Relaxed surfaces of Pd4AlLi3 (Im-3m)

Miller indices refer to the conventional cell with roughly a = 5.9 Å. A slab's termination, or an adsorbate's site, needn't be the most stable one. Unless it was free, the lattice is the bulk crystal's, which may come from another functional.

A (110) slab (3 Al, 9 Li and 12 Pd atoms), relaxed in PBEsol with the first 8 atoms held:
24
Lattice="5.1196 0 0 -1.7065 4.8268 0 0 0 24.7304" pbc="T T F"
Al 0 0 11.32
Pd 2.56 0 11.32
Pd -0.853 2.413 11.32
Li 1.707 2.413 11.32
Pd 0.853 1.207 13.41
Li 3.413 1.207 13.41
Li 0 3.62 13.41
Pd 2.56 3.62 13.41
Li 0 0 6.717
Al 1.707 2.413 7.189
Pd 2.56 0 7.253
Pd -0.853 2.413 7.253
Pd 0.828 1.171 9.204
Pd 2.585 3.656 9.204
Li 3.394 1.22 9.266
Li 0.019 3.607 9.266
Li 0 0 15.435
Pd 2.56 0 15.55
Pd -0.853 2.413 15.55
Al 1.707 2.413 15.476
Pd 0.831 1.176 17.426
Pd 2.582 3.651 17.426
Li 3.375 1.233 17.848
Li 0.038 3.593 17.848

A (211) slab (5 Al, 15 Li and 20 Pd atoms), relaxed in PBEsol:
40
Lattice="5.1196 0 0 0 8.3603 0 0 0 26.3471" pbc="T T F"
Li 1.55 2.199 6.879
Pd 4.119 2.156 7.442
Li 5.077 8.136 8.021
Pd 2.483 0.108 8.443
Pd 2.48 4.148 8.425
Al 5.086 4.2 8.411
Li 3.433 6.284 9.403
Pd 0.811 2.05 9.5
Pd 0.901 6.254 9.523
Li 3.358 2.106 9.694
Pd 4.297 8.314 10.694
Al 1.709 0.005 10.769
Li 1.682 4.153 10.779
Pd 4.253 4.222 10.779
Li 5.106 2.079 11.917
Pd 2.583 6.277 11.942
Pd 2.535 2.083 12.019
Li 0.022 6.283 11.965
Pd 0.853 0.008 13.174
Pd 0.853 4.182 13.174
Al 3.413 4.197 13.174
Li 3.413 8.343 13.174
Pd 4.291 2.083 14.328
Li 1.72 2.079 14.43
Li 1.684 6.283 14.382
Pd 4.243 6.277 14.405
Al 5.117 0.005 15.578
Li 0.024 4.153 15.568
Pd 2.573 4.222 15.568
Pd 2.529 8.314 15.653
Li 3.468 2.106 16.653
Pd 0.896 2.05 16.847
Pd 0.805 6.254 16.824
Li 3.393 6.284 16.944
Pd 4.344 0.108 17.904
Pd 4.346 4.148 17.922
Al 1.74 4.2 17.936
Li 1.749 8.136 18.326
Pd 2.707 2.156 18.905
Li 0.157 2.199 19.468

A (310) slab (6 Al, 18 Li and 24 Pd atoms), relaxed in PBEsol with the first 16 atoms held:
48
Lattice="5.9117 0 0 -2.9558 9.3471 0 0 0 24.5619" pbc="T T F"
Pd 1.478 2.804 10.879
Pd 4.434 2.804 10.879
Li 0 7.478 10.879
Al 2.956 7.478 10.879
Li 0 0.935 11.814
Li 2.956 0.935 11.814
Pd -1.478 5.608 11.814
Pd 1.478 5.608 11.814
Al 0 3.739 12.748
Li 2.956 3.739 12.748
Pd -1.478 8.412 12.748
Pd 1.478 8.412 12.748
Pd 1.478 1.869 13.683
Pd 4.434 1.869 13.683
Li 0 6.543 13.683
Li 2.956 6.543 13.683
Li 2.956 5.566 6.904
Pd 1.481 1.181 7.255
Pd 4.429 1.18 7.256
Al 0 5.509 7.381
Li 0 8.431 7.812
Li 2.956 8.476 7.831
Pd 1.514 3.769 8.074
Pd 4.398 3.768 8.074
Pd -1.519 6.569 8.962
Pd 1.519 6.569 8.962
Al 2.955 1.849 9.071
Li 0 1.902 9.067
Li 0 4.677 9.95
Li 2.956 4.683 9.934
Pd -1.491 9.292 9.863
Pd 1.49 9.292 9.863
Pd -1.443 4.685 14.622
Pd 1.442 4.685 14.622
Al 0 9.314 14.686
Li 2.956 9.318 14.651
Li 0 2.767 15.508
Li 2.956 2.777 15.478
Pd -1.493 7.437 15.64
Pd 1.492 7.437 15.639
Pd 1.473 0.924 16.459
Pd 4.439 0.924 16.459
Al 2.955 5.512 16.465
Li 0 5.605 16.724
Pd 1.521 3.63 17.257
Pd 4.391 3.631 17.256
Li 2.956 8.421 17.531
Li 0 8.499 17.537

A (100) slab (4 Al, 12 Li and 16 Pd atoms), relaxed in PBEsol with the first 16 atoms held:
32
Lattice="5.9117 0 0 0 5.9117 0 0 0 24.6254" pbc="T T F"
Li 0 0 10.096
Li 2.956 0 10.096
Li 0 2.956 10.096
Al 2.956 2.956 10.096
Pd 1.478 1.478 11.574
Pd 4.434 1.478 11.574
Pd 1.478 4.434 11.574
Pd 4.434 4.434 11.574
Al 0 0 13.052
Li 2.956 0 13.052
Li 0 2.956 13.052
Li 2.956 2.956 13.052
Pd 1.478 1.478 14.53
Pd 4.434 1.478 14.53
Pd 1.478 4.434 14.53
Pd 4.434 4.434 14.53
Li 2.956 0 7.016
Li 0 2.956 7.016
Li 2.956 2.956 7.002
Al 0 0 7.374
Pd 1.505 1.505 8.576
Pd 4.407 1.505 8.576
Pd 1.505 4.407 8.576
Pd 4.407 4.407 8.576
Li 0 0 15.996
Li 2.956 0 16.012
Li 0 2.956 16.012
Al 2.956 2.956 16.056
Pd 1.482 1.482 17.38
Pd 4.43 1.482 17.38
Pd 1.482 4.43 17.38
Pd 4.43 4.43 17.38
